Relaxed structures: LaOI on Cu2WS4

In the stack, the two sheets are strained by up to about 3% to share a cell.

The stack (Cu10I16La16O16S20W5), relaxed in r2SCAN+rVV10:
83
Lattice="11.8855 0 0 0 11.8855 0 0 0 26.2478" pbc="T T F"
S 1.711 0.579 6.982
S 5.413 1.812 6.979
S 8.854 2.949 6.984
S 0.656 4.175 6.986
S 4.097 5.327 6.981
S 7.789 6.563 6.979
S 11.231 7.708 6.983
S 3.035 8.932 6.985
S 6.472 10.072 6.982
S 10.176 11.312 6.984
W 0.002 0 8.298
Cu 5.942 -0.001 8.28
Cu 9.514 1.178 8.297
Cu 1.177 2.375 8.303
W 7.136 2.373 8.284
Cu 4.766 3.572 8.299
W 2.379 4.749 8.285
Cu 8.313 4.761 8.295
Cu -0.001 5.942 8.291
Cu 3.574 7.125 8.302
W 9.508 7.138 8.282
Cu 7.122 8.315 8.302
W 4.75 9.511 8.288
Cu 10.712 9.512 8.298
Cu 2.374 10.708 8.289
S 7.703 0.648 9.584
S 11.311 1.707 9.623
S 2.951 3.04 9.603
S 6.572 4.077 9.618
S 10.074 5.423 9.591
S 1.806 6.462 9.595
S 5.318 7.809 9.628
S 8.943 8.851 9.6
S 0.582 10.174 9.611
S 4.177 11.236 9.581
I 1.795 1.641 13.105
I 7.738 1.676 13.141
I 4.754 4.632 13.102
I 10.726 4.613 13.139
I 1.795 7.621 13.134
I 7.737 7.585 13.107
I 4.784 10.558 13.145
I 10.695 10.575 13.104
La 4.766 1.656 14.998
La 10.709 1.654 14.997
La 1.796 4.627 14.997
La 7.736 4.628 14.999
La 4.77 7.598 14.997
La 10.707 7.598 14.997
La 1.793 10.571 14.998
La 7.738 10.568 15
O 0.308 0.169 16.159
O 3.28 0.17 16.159
O 6.252 0.17 16.162
O 9.224 0.169 16.161
O 0.311 3.139 16.16
O 3.28 3.141 16.158
O 6.25 3.142 16.161
O 9.224 3.141 16.163
O 0.31 6.112 16.159
O 3.281 6.111 16.158
O 6.251 6.111 16.16
O 9.223 6.112 16.16
O 0.307 9.085 16.159
O 3.281 9.084 16.161
O 6.254 9.081 16.163
O 9.223 9.082 16.159
La 1.792 1.66 17.321
La 7.738 1.656 17.322
La 4.766 4.627 17.324
La 10.709 4.627 17.321
La 1.796 7.598 17.319
La 7.737 7.6 17.323
La 4.764 10.573 17.323
La 10.71 10.569 17.325
I 4.767 1.656 19.2
I 10.71 1.655 19.201
I 1.796 4.627 19.2
I 7.738 4.627 19.201
I 4.767 7.598 19.201
I 10.71 7.598 19.2
I 1.796 10.57 19.201
I 7.738 10.57 19.201
